Relaxed crystal structures

CuAuI2 (I-42d), relaxed in r2SCAN+rVV10:
{"group": "I-42d", "cell": {"a": 6.238, "c": 12.168}, "sites": [["Cu", "4a", 0, 0, 0], ["Au", "4b", 0, 0, 0.5], ["I", "8d", 0.223, 0.25, 0.125]]}

CuGeI2 (P-3m1), relaxed in r2SCAN+rVV10:
{"group": "P-3m1", "cell": {"a": 4.136, "c": 16.135}, "sites": [["Cu", "2d", "1/3", "2/3", 0.0422], ["I", "2d", "1/3", "2/3", 0.8827], ["I", "2d", "1/3", "2/3", 0.3211], ["Ge", "2d", "1/3", "2/3", 0.4782]]}

TlCuI2 (I-4m2), relaxed in r2SCAN+rVV10:
{"group": "I-4m2", "cell": {"a": 4.225, "c": 14.195}, "sites": [["Tl", "2a", 0, 0, 0], ["Cu", "2c", 0, 0.5, 0.25], ["I", "4e", 0, 0, 0.357]]}

CuI (P4/nmm), relaxed in r2SCAN+rVV10:
{"group": "P4/nmm", "origin": 1, "cell": {"a": 4.054, "c": 6.353}, "sites": [["Cu", "2a", 0, 0, 0], ["I", "2c", 0, 0.5, 0.2665]]}
